Relaxed surfaces of NaAl3As2Te2 (P-4m2)

Miller indices refer to the conventional cell with roughly a = 4.1 Å, c = 13.2 Å. A slab's termination, or an adsorbate's site, needn't be the most stable one. Unless it was free, the lattice is the bulk crystal's, which may come from another functional.

A (100) slab (9 Al, 6 As, 3 Na and 6 Te atoms), relaxed in r2SCAN+rVV10 with the first 8 atoms held:
24
Lattice="4.1124 0 0 0 13.1401 0 0 0 25.1009" pbc="T T F"
Na 0 0 11.522
As 2.056 5.19 11.522
Al 0 6.57 11.522
Te 2.056 10.934 11.522
Te 0 2.206 13.579
Al 2.056 3.807 13.579
As 0 7.95 13.579
Al 2.056 9.333 13.579
Te 2.056 10.643 7.147
As 2.056 5.112 7.302
Na 0 12.817 7.486
Al 0 6.236 7.967
Te 0 2.175 9.335
Al 2.056 3.826 9.39
Al 2.056 9.415 9.366
As 0 8.04 9.567
As 2.056 5.236 15.566
Al 0 6.644 15.672
Te 2.056 10.99 15.662
Na 0 0.134 15.932
Al 2.056 3.407 17.094
Al 2.056 8.897 17.162
As 0 7.776 17.843
Te 0 2.38 18.261

A (213) slab (18 Al, 12 As, 6 Na and 12 Te atoms), relaxed in r2SCAN+rVV10 with the first 19 atoms held:
48
Lattice="9.1956 0 0 -1.8391 14.2514 0 0 0 24.3681" pbc="T T F"
Na 3.678 2.848 10.175
Te 1.839 5.238 10.169
Al -0.92 13.233 10.801
Te 8.276 0.814 11.029
Al 5.517 10.33 11.023
Al 2.759 7.426 11.245
As 3.678 11.958 11.337
As 0.92 9.057 11.558
Na 0 3.56 11.871
Te 7.356 5.95 11.865
Al 4.598 13.945 12.497
Te 4.598 1.526 12.725
Al 1.839 11.042 12.719
Al -0.92 8.138 12.941
As 0 12.67 13.032
As 6.437 9.769 13.253
Na 5.517 4.272 13.567
Te 3.678 6.662 13.56
Al 2.759 0.406 14.193
Te 4.333 13.764 7.328
As 1.564 10.698 7.795
As 8.155 7.716 8.059
Al 5.501 11.666 8.105
Na 7.599 2.056 8.261
Al 3.696 9.862 8.299
Te 5.71 4.379 8.5
Al 2.584 12.604 9.032
Te 2.528 0.149 9.128
Al 6.259 6.706 9.245
Al -0.078 9.655 9.261
As 7.322 11.306 9.674
As 4.554 8.31 9.937
Al -0.166 6.703 9.955
Al 7.461 11.761 14.478
Te 1.086 2.417 14.688
Al 4.778 8.688 14.775
As 2.932 10.36 14.811
As 5.523 13.418 14.765
Al 7.965 1.508 15.319
Te -0.098 7.583 15.427
Al 3.309 12.626 15.517
Al 0.788 9.973 15.816
Te 6.318 3.043 16.355
Na 2.645 6.307 16.384
As 1.36 13.677 16.455
As -0.397 11.853 16.657
Na 6.945 5.953 17.011
Te 4.942 8.154 17.246

A (113) slab (30 Al, 20 As, 10 Na and 20 Te atoms), relaxed in r2SCAN+rVV10 with the first 32 atoms held:
80
Lattice="11.6316 0 0 2.9079 15.7723 0 0 0 26.933" pbc="T T F"
Al 5.816 2.257 11.361
Al 11.632 2.257 11.361
As 1.454 0.303 11.809
As 7.27 0.303 11.809
Al 2.908 14.119 12.255
Al 8.724 14.119 12.255
Te 4.362 6.697 12.563
Te 10.178 6.697 12.563
Na 2.908 9.339 12.572
Na 8.724 9.339 12.572
Te 4.362 11.981 12.581
Te 10.178 11.981 12.581
Al 2.908 4.559 12.889
Al 8.724 4.559 12.889
As 4.362 2.603 13.335
As 10.178 2.603 13.335
Al 2.908 0.649 13.783
Al 8.724 0.649 13.783
As 7.27 14.467 14.231
As 13.085 14.467 14.231
Al 5.816 12.511 14.678
Al 11.632 12.511 14.678
Te 1.454 5.088 14.986
Te 7.27 5.088 14.986
Na 5.816 7.73 14.995
Na 11.632 7.73 14.995
Te 7.27 10.373 15.004
Te 13.085 10.373 15.004
Al 5.816 2.95 15.311
Al 11.632 2.95 15.311
As 1.454 0.994 15.758
As 7.27 0.994 15.758
Te 11.323 15.412 7.179
Na 2.857 12.637 7.282
Te 4.132 9.958 7.38
Te 9.914 10.078 7.407
Te 4.544 15.439 7.441
Na 9.158 13.033 7.556
Al 10.861 0.036 8.17
As 10.313 5.885 8.317
As 4.482 5.808 8.357
Al 3.348 7.94 8.612
Al 9.157 8.031 8.615
As 4.534 1.896 9.295
Al 9.053 4.15 9.342
Al 3.361 3.972 9.435
As 10.13 1.959 9.489
Na 5.674 11.16 9.747
Al 2.944 0.105 9.797
Al 8.55 0.081 9.79
Na 11.437 11.057 9.844
Te 7.399 13.727 10.006
Te 13.162 13.789 10.044
Te 7.113 8.427 10.141
Te 12.936 8.395 10.135
Al 5.771 6.194 10.407
Al 11.603 6.169 10.421
As 1.428 4.223 10.912
As 7.239 4.249 10.934
Al 2.894 14.811 16.231
Al 8.766 14.768 16.263
As 4.368 12.886 16.584
As 10.184 12.758 16.744
Al 3.35 1.135 17.288
Al 9.14 1.154 17.294
Al 8.531 10.828 17.274
Na 8.944 5.998 17.411
Te 3.542 8.35 17.441
Al 12.833 9.723 17.531
Te 4.653 3.324 17.648
Te 10.453 3.349 17.641
Na 2.583 5.508 17.788
Te 10.265 8.782 17.784
Al 4.21 10.875 18.072
Al 12.281 13.032 18.088
Al 6.262 13.25 18.051
As 13.3 15.204 18.327
As 7.553 15.235 18.366
As 6.646 11.107 18.981
As 13.537 11.299 19.188

A (201) slab (18 Al, 12 As, 6 Na and 12 Te atoms), relaxed in r2SCAN+rVV10 with the first 18 atoms held:
48
Lattice="4.1124 0 0 0 26.6 0 0 0 26.6677" pbc="T T F"
Na 0 12.346 11.132
Te 0 1.226 11.473
Al 2.056 2.808 11.72
As 2.056 17.474 11.934
Al 0 18.837 12.148
As 0 6.901 12.361
Al 2.056 8.267 12.575
Te 2.056 23.149 12.822
Na 0 25.328 13.163
Te 0 14.208 13.504
Al 2.056 15.79 13.752
As 2.056 3.856 13.966
Al 0 5.22 14.179
As 0 19.883 14.392
Al 2.056 21.249 14.606
Te 2.056 9.531 14.854
Na 0 11.711 15.195
Te 0 0.59 15.536
Te 0 2.093 6.912
As 2.056 18.005 7.775
Al 2.056 3.079 8.085
As 0 7.334 8.092
Te 2.056 23.656 8.539
Al 0 19.001 8.585
Al 2.056 8.365 8.905
Na 0 25.832 8.961
Te 0 14.794 9.306
Al 2.056 16.382 9.632
As 2.056 4.527 9.982
Al 0 5.924 10.095
As 0 20.591 10.42
Al 2.056 21.972 10.458
Te 2.056 10.149 10.747
Al 2.056 2.212 15.843
As 2.056 16.821 15.959
Al 0 18.205 16.225
As 0 6.358 16.329
Al 2.056 7.673 16.754
Al 2.056 14.548 16.761
Te 2.056 22.501 16.963
Na 0 24.69 17.229
Al 0 4.339 17.641
Te 0 13.516 17.989
As 2.056 3.113 18.121
Al 2.056 20.175 18.087
As 0 18.97 18.565
Na 0 10.507 18.902
Te 2.056 8.411 19.173

A (212) slab (18 Al, 12 As, 6 Na and 12 Te atoms), relaxed in r2SCAN+rVV10 with the first 16 atoms held:
48
Lattice="9.1956 0 0 1.8391 13.6452 0 0 0 24.4107" pbc="T T F"
Al 2.759 6.393 10.952
Na 9.196 2.479 11.093
Al 5.517 9.301 11.093
Al 8.276 12.21 11.234
Te 7.356 4.851 11.384
As 10.115 7.972 11.465
As 3.678 10.879 11.606
Te 4.598 0.354 11.688
Al 8.276 6.889 12.723
Na 5.517 2.975 12.864
Al 1.839 9.797 12.864
Al 4.598 12.706 13.005
Te 3.678 5.347 13.155
As 6.437 8.468 13.236
As 9.196 11.374 13.377
Te 0.92 0.85 13.459
Na 8.213 1.959 7.397
Te 5.871 3.792 7.62
Te 4.341 13.178 7.839
As 8.271 7.018 7.867
As 1.591 10.063 7.938
Al 3.719 9.151 8.328
Al 5.517 10.976 8.354
Al 6.353 5.917 8.902
Na 4.147 1.808 9.044
Al 9.156 8.825 9.274
Al 2.646 11.758 9.409
Te 2.061 4.278 9.481
Al 9.175 5.721 9.595
Te 9.958 13.569 9.731
As 4.586 7.41 9.75
As 7.344 10.436 9.851
Al 4.81 7.202 14.651
Al 7.462 10.244 14.703
As 2.907 8.79 14.815
Al 10.125 13.117 14.826
Na 1.856 3.561 15.105
Te 8.955 5.937 15.077
As 5.5 11.828 15.164
Te 6.571 1.398 15.447
Al 9.961 8.204 15.741
Al 3.301 10.913 15.851
Al 4.265 0.401 16.059
As 8.802 9.992 16.836
As 10.55 11.841 16.917
Te 5.269 6.812 17.057
Na 5.285 3.82 17.374
Te 2.869 1.858 17.463

A (312) slab (24 Al, 16 As, 8 Na and 16 Te atoms), relaxed in r2SCAN+rVV10 with the first 25 atoms held:
64
Lattice="13.0045 0 0 5.2018 13.395 0 0 0 24.8161" pbc="T T F"
Al 7.803 4.492 10.498
Al 16.906 10.165 10.701
As 5.852 5.975 10.867
Te 14.955 11.862 11.028
Na 1.3 0.758 11.237
Al 10.404 7.455 11.237
Te 12.354 3.048 11.447
As 8.453 8.935 11.607
Al 3.901 4.745 11.774
Al 13.004 10.418 11.976
As 14.955 6.227 12.143
Te 11.054 12.115 12.303
Na 10.404 1.01 12.513
Al 6.502 7.708 12.513
Te 8.453 3.301 12.722
As 4.552 9.188 12.883
Al 13.004 4.997 13.049
Al 9.103 10.67 13.252
As 11.054 6.48 13.419
Te 7.152 12.367 13.579
Na 6.502 1.263 13.788
Al 15.605 7.96 13.788
Te 4.552 3.553 13.998
As 13.655 9.44 14.158
Al 9.103 5.25 14.325
Na 6.738 13.186 7.234
Te 12.427 2.132 7.741
As 6.932 8.411 7.656
Te 9.568 11.591 8.223
As 13.658 5.591 8.283
Al 9.027 7.519 8.292
Al 10.765 9.357 8.683
Na 9.873 0.715 8.799
Te 7.548 2.619 8.778
As 16.139 8.624 8.934
Al 11.717 4.409 9.106
Al 5.217 7.499 9.089
Al 14.212 3.473 9.244
Al 7.705 10.003 9.405
Te 5.746 11.706 9.649
As 9.722 5.679 9.658
Na 5.733 0.488 9.781
Al 14.391 7.213 9.933
Te 3.503 2.716 10.071
As 12.388 8.719 10.356
As 7.134 6.72 14.685
Al 5.314 10.761 14.717
Te 13.566 3.453 15.146
Al 4.872 5.863 15.115
Al 11.68 8.162 15.089
Te 16.432 12.73 15.096
Al 14.193 11.536 15.228
As 9.744 9.685 15.432
Na 2.755 1.263 15.558
Al 7.443 8.85 15.91
Al 14.067 5.791 16.111
As 3.099 7.15 16.092
Na 11.075 2.211 16.549
Te 12.487 12.93 16.474
Al 10.11 11.812 16.624
Te 10.019 5.153 16.861
As 5.642 9.861 16.873
As 12.085 6.814 17.116
Te 8.691 13.175 18.039

A (313) slab (27 Al, 18 As, 9 Na and 18 Te atoms), relaxed in r2SCAN+rVV10 with the first 26 atoms held:
72
Lattice="13.0045 0 0 1.3004 13.707 0 0 0 25.8095" pbc="T T F"
As 11.054 7.011 10.92
Al 2.601 8.519 11.15
As 13.655 10.028 11.38
Al 5.202 11.538 11.61
Na 6.502 1.851 11.773
Te 4.552 4.151 11.769
Te 3.251 13.258 11.778
Al 9.103 5.871 11.936
As 7.152 7.381 12.166
Al 11.704 8.889 12.397
As 9.753 10.398 12.627
Al 1.3 11.908 12.857
Na 2.601 2.221 13.02
Te 0.65 4.521 13.015
Te 12.354 13.628 13.025
Al 5.202 6.241 13.183
As 3.251 7.751 13.413
Al 7.803 9.259 13.643
As 5.852 10.768 13.874
Al 10.404 12.278 14.104
Te 7.152 0.291 14.271
Na 11.704 2.591 14.267
Te 9.753 4.891 14.262
Al 1.3 6.611 14.43
As 12.354 8.121 14.66
Al 3.901 9.63 14.89
As 12.135 9.12 7.497
Te 1.805 12.366 7.838
Na 6.875 0.396 7.863
Te 4.569 2.828 8.267
Al 1.204 8.289 8.292
As 5.829 6.351 8.386
Al 2.921 10.186 8.508
As 8.311 9.41 8.742
Te 12.68 3.374 8.991
Al 10.422 8.347 8.997
Al 12.87 10.938 9.019
Na 1.888 1.28 9.093
Te 10.832 12.606 9.143
Al 3.857 5.276 9.279
Al 6.371 4.341 9.562
As 1.842 6.537 9.808
Al 6.558 8.123 9.873
As 4.587 9.668 10.186
Na 10.906 1.369 10.263
Al 9.016 11.116 10.339
Te 7.062 12.884 10.399
Te 8.686 3.677 10.469
Al 12.89 5.287 10.614
As 1.905 11.081 15.103
Al 6.644 12.48 15.544
Te 5.805 5.278 15.601
Te 3.47 0.722 15.687
Na 7.862 2.93 15.685
Al 10.444 7.033 15.725
As 8.42 8.485 15.917
Al 2.565 13.223 15.949
Al 12.939 9.956 16.185
Al 6.159 7.685 16.442
As 11.023 11.554 16.402
Te 1.629 5.285 16.742
Al 8.735 10.707 16.953
Te 12.614 1.03 17.133
Na 3.939 3.368 17.138
Al 10.161 0.129 17.213
As 4.344 9.024 17.266
Al 2.296 7.68 17.419
As 6.981 11.882 17.809
Na 11.577 4.055 17.984
Te 9.018 2.042 18.308
Te 11.263 7.234 18.272
As 13.366 8.856 18.346

A (201) slab (36 Al, 24 As, 12 Na and 24 Te atoms), relaxed in r2SCAN+rVV10 with the first 34 atoms held:
96
Lattice="8.2248 0 0 0 26.6 0 0 0 27.0088" pbc="T T F"
Na 0 25.964 11.473
Na 4.112 25.964 11.473
Te 0 14.844 11.814
Te 4.112 14.844 11.814
Al 2.056 16.426 12.062
Al 6.169 16.426 12.062
As 2.056 4.491 12.275
As 6.169 4.491 12.275
Al 0 5.855 12.489
Al 4.112 5.855 12.489
As 0 20.519 12.702
As 4.112 20.519 12.702
Al 2.056 21.885 12.916
Al 6.169 21.885 12.916
Te 2.056 10.167 13.163
Te 6.169 10.167 13.163
Na 0 12.346 13.504
Na 4.112 12.346 13.504
Te 0 1.226 13.845
Te 4.112 1.226 13.845
Al 2.056 2.808 14.093
Al 6.169 2.808 14.093
As 2.056 17.474 14.307
As 6.169 17.474 14.307
Al 0 18.837 14.52
Al 4.112 18.837 14.52
As 0 6.901 14.734
As 4.112 6.901 14.734
Al 2.056 8.267 14.947
Al 6.169 8.267 14.947
Te 2.056 23.149 15.195
Te 6.169 23.149 15.195
Na 0 25.328 15.536
Na 4.112 25.328 15.536
Na 0 3.354 6.931
Te 0 15.649 7.285
Te 4.112 15.651 7.284
As 2.027 5.118 8.143
As 6.197 5.118 8.143
As 0 20.954 8.432
As 4.112 20.953 8.434
Al 2.056 16.584 8.505
Al 6.169 16.584 8.505
Te 2.057 10.654 8.824
Te 6.167 10.654 8.824
Al 4.112 6.118 8.908
Al 0 6.182 8.991
Na 0 12.825 9.286
Na 4.112 12.828 9.283
Al 2.056 21.955 9.267
Al 6.169 21.955 9.267
Te 4.112 1.864 9.54
Te 0 1.854 9.59
Al 2.08 3.447 10.007
Al 6.145 3.447 10.007
As 2.055 18.136 10.319
As 6.169 18.136 10.319
Al 0 19.54 10.433
Al 4.112 19.537 10.434
As 4.112 7.625 10.771
As 0 7.677 10.835
Al 2.068 9.063 10.782
Al 6.157 9.063 10.782
Te 2.056 23.778 11.08
Te 6.168 23.778 11.08
Te 0 14.179 15.997
Te 4.112 14.178 15.996
Al 2.057 15.83 16.207
Al 6.168 15.83 16.207
As 2.053 3.857 16.287
As 6.171 3.857 16.287
Al 0 5.244 16.586
Al 4.112 5.237 16.588
As 0 19.971 16.658
As 4.112 20.007 16.698
Al 2.031 21.315 17.094
Al 6.194 21.315 17.094
Al 2.013 1.653 17.268
Al 6.212 1.653 17.268
Te 2.056 9.499 17.294
Te 6.169 9.499 17.294
Na 0 11.682 17.659
Na 4.112 11.68 17.656
Al 0 17.972 17.992
Al 4.112 17.978 17.994
Te 0 0.454 18.334
Te 4.112 0.566 18.335
Al 2.056 7.16 18.408
Al 6.169 7.16 18.408
As 2.058 16.752 18.478
As 6.167 16.752 18.478
As 0 5.979 18.927
As 4.112 5.979 18.924
Te 1.754 22.261 19.422
Te 6.471 22.261 19.422
Na 4.112 24.13 19.428

A (314) slab (27 Al, 18 As, 9 Na and 18 Te atoms), relaxed in r2SCAN+rVV10 with the first 32 atoms held:
72
Lattice="13.0045 0 0 -2.6009 14.1323 0 0 0 25.6066" pbc="T T F"
Te 0.65 5.163 10.638
Al 5.202 6.891 10.653
As 3.251 8.415 10.749
Na 2.601 2.872 10.845
Al 7.803 9.938 10.845
As 5.852 11.461 10.942
Al 10.404 12.986 11.037
Te 11.054 0.581 11.053
Te 9.753 5.641 11.847
Al 1.3 7.369 11.862
As -0.65 8.894 11.958
Na 11.704 3.351 12.054
Al 3.901 10.417 12.054
As 1.951 11.94 12.151
Al 6.502 13.464 12.247
Te 7.152 1.06 12.262
Te 5.852 6.12 13.056
Al 10.404 7.848 13.071
As 8.453 9.373 13.167
Na 7.803 3.829 13.264
Al 0 10.895 13.264
As -1.951 12.418 13.36
Te 3.251 1.539 13.471
Al 2.601 13.943 13.456
Te 1.951 6.599 14.265
Al 6.502 8.327 14.28
As 4.552 9.851 14.376
Na 3.901 4.308 14.473
Al 9.103 11.374 14.473
As 7.152 12.897 14.569
Al 1.3 0.289 14.665
Te 12.354 2.017 14.68
Te 6.793 11.994 6.809
Al 8.374 9.71 7.568
Na 9.185 13.455 8.081
As 10.684 7.566 8.176
Te 3.048 13.429 8.214
Te 7.608 4.55 8.282
As 0.345 10.707 8.37
Al 5.25 12.27 8.736
Al -0.163 6.889 8.88
Al 1.545 8.801 9.009
Te 4.917 4.771 9.129
Na 6.671 1.895 9.36
Al 8.855 6.583 9.522
As 6.986 8.152 9.468
Al -1.453 9.493 9.58
Te 1.81 0.13 9.653
As 9.666 11.033 9.733
Al 1.171 12.465 9.806
Te 10.972 6.856 15.514
Al 2.548 8.788 15.537
As 0.731 10.418 15.483
Al 5.32 11.844 15.758
As 3.261 13.425 15.838
Al 10.461 0.645 15.922
Na 0.197 4.783 16.016
Te 8.597 2.538 16.164
Al 0.994 12.636 16.377
Al 6.206 1.649 16.479
Al -0.764 8.853 16.58
As 10.125 10.407 16.73
Te 6.706 7.758 16.911
Na 8.651 5.461 16.978
As -0.738 14.107 17.087
Al 7.825 10.055 17.334
Al 10.282 12.728 17.331
Te 4.565 3.29 17.355
Na 4.078 6.279 17.812
Te 1.493 8.024 17.952
As 6.45 11.855 18.051
As 8.186 13.681 18.106

A (213) slab (36 Al, 24 As, 12 Na and 24 Te atoms), relaxed in r2SCAN+rVV10 with the first 36 atoms held:
96
Lattice="14.3696 0 0 2.3538 18.2399 0 0 0 25.0005" pbc="T T F"
Te 6.137 1.062 10.801
Na 4.708 8.664 10.808
Te 7.314 10.182 10.801
Na 5.885 17.784 10.808
Al 14.419 2.775 11.434
Al 15.596 11.895 11.434
Te 2.102 4.365 11.662
Al 11.892 5.883 11.656
Te 3.279 13.485 11.662
Al 13.069 15.003 11.656
Al 9.366 8.99 11.877
Al 10.543 18.11 11.877
As 13.743 7.498 11.969
As 14.92 16.618 11.969
As 10.042 1.486 12.19
As 11.219 10.606 12.19
Na 4.708 3.101 12.503
Te 7.314 4.619 12.497
Na 5.885 12.221 12.503
Te 8.49 13.739 12.497
Al 1.226 6.332 13.129
Al 2.403 15.452 13.129
Al 11.892 0.32 13.351
Te 3.279 7.922 13.358
Al 13.069 9.44 13.351
Te 4.455 17.041 13.358
Al 9.366 3.427 13.573
Al 10.543 12.547 13.573
As 13.743 1.935 13.665
As 14.92 11.055 13.665
As 11.219 5.043 13.886
As 12.395 14.162 13.886
Na 5.885 6.658 14.199
Te 8.49 8.176 14.193
Na 7.061 15.778 14.199
Te 9.667 17.296 14.193
Te 4.974 2.605 7.028
Na 2.472 1.067 7.189
Te 2.245 15.665 7.962
Te 1.058 6.537 8.051
As 11.57 0.622 8.424
As 12.697 9.698 8.453
As 8.956 3.615 8.592
Al 6.791 2.589 8.745
Na 3.607 4.803 8.744
As 10.147 12.722 8.718
Na 4.027 13.293 8.722
Al 14.344 14.78 8.705
Al 13.169 5.69 8.815
Al 12.83 16.838 8.837
Al 11.59 7.699 9.034
Te 6.011 6.513 9.193
Te 6.935 14.725 9.273
Al 14.5 8.496 9.63
Te 2.178 10.165 9.743
Al 15.618 17.539 9.67
Te 0.961 0.915 9.82
Al 10.564 2.331 9.903
Al 11.853 11.456 9.919
Al 8.171 12.43 10.01
Al 9.52 14.664 10.008
Al 8.062 5.345 10.066
As 12.539 3.888 10.321
As 13.763 13.055 10.304
As 11.218 16.259 10.545
As 9.916 7.002 10.624
Al 10.639 7.098 14.811
Al 2.347 9.903 14.848
Al 1.181 0.802 14.872
Al 13.097 3.772 15.133
Al 14.236 12.926 15.102
Te 3.383 2.225 15.294
Te 4.536 11.373 15.269
As 14.985 5.484 15.41
As 16.121 14.642 15.406
Al 11.571 15.935 15.442
As 13.408 17.604 15.439
As 12.336 8.528 15.629
Al 2.904 4.681 15.976
Al 4.002 13.806 15.975
Na 6.334 1.342 16.071
Te 9.798 11.846 16.058
Te 8.885 3.053 16.181
Al 14.56 7.758 16.192
Na 7.204 10.154 16.204
Al 15.578 16.936 16.186
Al 10.932 1.543 16.435
Al 12.083 10.783 16.48
Te 4.723 5.938 17.003
Te 5.808 15.112 17.028
As 0.192 0.464 17.127
As 1.363 9.633 17.124
As 12.974 2.432 17.295
As 14.14 11.628 17.301
Na 8.73 14.379 17.681
Te 11.458 15.469 17.887

A (312) slab (24 Al, 16 As, 8 Na and 16 Te atoms), relaxed in r2SCAN+rVV10 with the first 25 atoms held:
64
Lattice="13.0045 0 0 5.2018 13.395 0 0 0 24.859" pbc="T T F"
Te 16.256 12.62 10.491
Na 2.601 1.515 10.701
Al 11.704 8.213 10.701
Te 13.655 3.806 10.91
As 9.753 9.693 11.07
Al 5.202 5.502 11.237
Al 14.305 11.175 11.44
As 3.251 6.985 11.607
Te 12.354 12.872 11.767
Na 11.704 1.768 11.976
Al 7.803 8.465 11.976
Te 9.753 4.058 12.186
As 5.852 9.945 12.346
Al 14.305 5.755 12.513
Al 10.404 11.428 12.716
As 12.354 7.237 12.882
Te 8.453 13.125 13.043
Na 7.803 2.02 13.252
Al 3.901 8.718 13.252
Te 5.852 4.311 13.462
As 14.955 10.198 13.622
Al 10.404 6.007 13.788
Al 6.502 11.68 13.991
As 8.453 7.49 14.158
Te 17.556 13.377 14.318
Te 10.871 11.827 7.446
Na 10.318 0.423 7.746
As 14.791 6.378 7.68
Al 13.487 11.357 8.01
Te 9.004 3.135 8.213
As 4.385 9.402 8.38
Al 3.812 5.476 8.532
Na 6.799 1.141 8.869
As 10.942 6.705 8.945
Al 5.507 7.389 8.892
Te 7.002 12.355 8.964
Al 13.021 5.573 9.065
Al 9.222 11.143 9.202
Al 15.521 8.104 9.35
Te 4.728 3.377 9.716
Al 9.298 5.097 9.792
As 13.573 9.532 9.816
Al 5.165 10.861 10.137
As 7.266 6.654 10.393
Al 13.104 8.943 14.594
Na 3.814 2.312 14.844
As 11.037 10.439 14.939
Te 14.556 4.646 14.976
Al 6.705 6.101 15.051
Al 15.637 11.81 15.291
As 4.722 7.512 15.37
Al 8.77 9.543 15.37
Te 8.603 0.26 15.813
Na 12.08 2.635 15.826
Al 15.463 6.891 15.886
Al 11.438 12.615 16.005
As 7.062 10.941 16.312
Te 10.678 5.317 16.364
Al 5.001 9.653 16.403
As 14.154 8.592 16.903
Te 7.987 5.261 17.22
Te 4.673 0.639 17.301
As 15.883 10.399 17.308
Na 7.181 2.284 17.661
